Relaxed surfaces of FeAuPd6 (Fm-3m)

Miller indices refer to the conventional cell with roughly a = 7.8 Å. A slab's termination, or an adsorbate's site, needn't be the most stable one. Unless it was free, the lattice is the bulk crystal's, which may come from another functional.

A (111) slab (2 Au, 2 Fe and 12 Pd atoms, net moment 10.2 μB), relaxed in RPBE with the first 8 atoms held:
16
Lattice="5.6324 0 0 -2.8162 4.8778 0 0 0 21.1783" pbc="T T F"
Pd 0 1.63 5.864
Pd -1.404 4.063 5.864
Pd 1.404 4.063 5.864
Fe 2.816 1.626 6.105
Au 0 0 8.189
Pd 2.816 0 8.189
Pd -1.408 2.439 8.189
Pd 1.408 2.439 8.189
Pd 1.414 0.816 10.494
Pd 4.219 0.816 10.494
Pd 2.816 3.246 10.494
Fe 0 3.252 10.599
Pd 0 1.647 12.751
Pd -1.39 4.054 12.751
Pd 1.39 4.054 12.751
Au 2.816 1.626 12.878

A (111) slab with H added as an adsorbate (2 Au, 2 Fe, 1 H and 12 Pd atoms, net moment 9.3 μB), relaxed in RPBE with the first 8 atoms held:
17
Lattice="5.6324 0 0 -2.8162 4.8778 0 0 0 21.1783" pbc="T T F"
Au 2.816 1.626 5.809
Pd 0 1.652 5.949
Pd -1.385 4.052 5.949
Pd 1.385 4.052 5.949
Pd 1.408 0.813 8.189
Pd 4.224 0.813 8.189
Fe 0 3.252 8.189
Pd 2.816 3.252 8.189
Au 0 0 10.529
Pd -1.399 2.444 10.49
Pd 1.399 2.444 10.49
Pd 0 4.867 10.49
Fe 2.816 1.626 12.555
Pd 0 1.615 12.845
Pd -1.417 4.07 12.845
Pd 1.418 4.07 12.845
H 0.001 3.251 13.643

A (111) slab with H added as an adsorbate (2 Au, 2 Fe, 1 H and 12 Pd atoms, net moment 9.2 μB), relaxed in RPBE with the first 8 atoms held:
17
Lattice="5.6324 0 0 -2.8162 4.8778 0 0 0 21.1783" pbc="T T F"
Au 2.816 1.626 5.809
Pd 0 1.652 5.949
Pd -1.385 4.052 5.949
Pd 1.385 4.052 5.949
Pd 1.408 0.813 8.189
Pd 4.224 0.813 8.189
Fe 0 3.252 8.189
Pd 2.816 3.252 8.189
Au 0.007 0.004 10.519
Pd -1.403 2.442 10.506
Pd 1.402 2.448 10.486
Pd 0.004 4.868 10.486
Fe 2.827 1.632 12.577
Pd 0.006 1.656 12.85
Pd -1.38 4.055 12.85
Pd 1.414 4.068 12.82
H 1.371 0.791 13.613

A (111) slab with S added as an adsorbate (2 Au, 2 Fe, 12 Pd and 1 S atoms, net moment 9 μB), relaxed in RPBE with the first 8 atoms held:
17
Lattice="5.6324 0 0 -2.8162 4.8778 0 0 0 21.1783" pbc="T T F"
Au 2.816 1.626 5.809
Pd 0 1.652 5.949
Pd -1.385 4.052 5.949
Pd 1.385 4.052 5.949
Pd 1.408 0.813 8.189
Pd 4.224 0.813 8.189
Fe 0 3.252 8.189
Pd 2.816 3.252 8.189
Pd 2.796 0.002 10.503
Au 5.606 0.015 10.511
Pd 1.386 2.452 10.469
Pd 4.212 2.455 10.503
Fe 2.877 1.591 12.651
Pd -1.445 4.086 12.826
Pd -0.066 1.636 12.854
Pd 1.366 4.117 12.854
S 1.586 2.336 14.317

A (111) slab with S added as an adsorbate (2 Au, 2 Fe, 12 Pd and 1 S atoms, net moment 8.9 μB), relaxed in RPBE with the first 8 atoms held:
17
Lattice="5.6324 0 0 -2.8162 4.8778 0 0 0 21.1783" pbc="T T F"
Au 2.816 1.626 5.809
Pd 0 1.652 5.949
Pd -1.385 4.052 5.949
Pd 1.385 4.052 5.949
Pd 1.408 0.813 8.189
Pd 4.224 0.813 8.189
Fe 0 3.252 8.189
Pd 2.816 3.252 8.189
Pd 1.391 2.435 10.49
Pd 4.222 2.438 10.489
Pd -0.011 4.866 10.491
Au 2.796 4.866 10.516
Fe 2.835 1.637 12.637
Pd -0.09 1.625 12.849
Pd 1.346 4.027 12.85
Pd -1.451 3.986 12.85
S 1.554 0.897 14.312

A (111) slab (2 Au, 2 Fe and 12 Pd atoms, net moment 9.6 μB), relaxed in RPBE with the first 8 atoms held:
16
Lattice="5.6324 0 0 -2.8162 4.8778 0 0 0 21.1783" pbc="T T F"
Au 2.816 1.626 5.809
Pd 0 1.652 5.949
Pd -1.385 4.052 5.949
Pd 1.385 4.052 5.949
Pd 1.408 0.813 8.189
Pd 4.224 0.813 8.189
Fe 0 3.252 8.189
Pd 2.816 3.252 8.189
Au 0.002 0.001 10.519
Pd -1.396 2.446 10.491
Pd 1.402 2.445 10.493
Pd 0.002 4.87 10.493
Fe 2.815 1.625 12.564
Pd 0.005 1.635 12.83
Pd -1.398 4.066 12.83
Pd 1.408 4.064 12.83
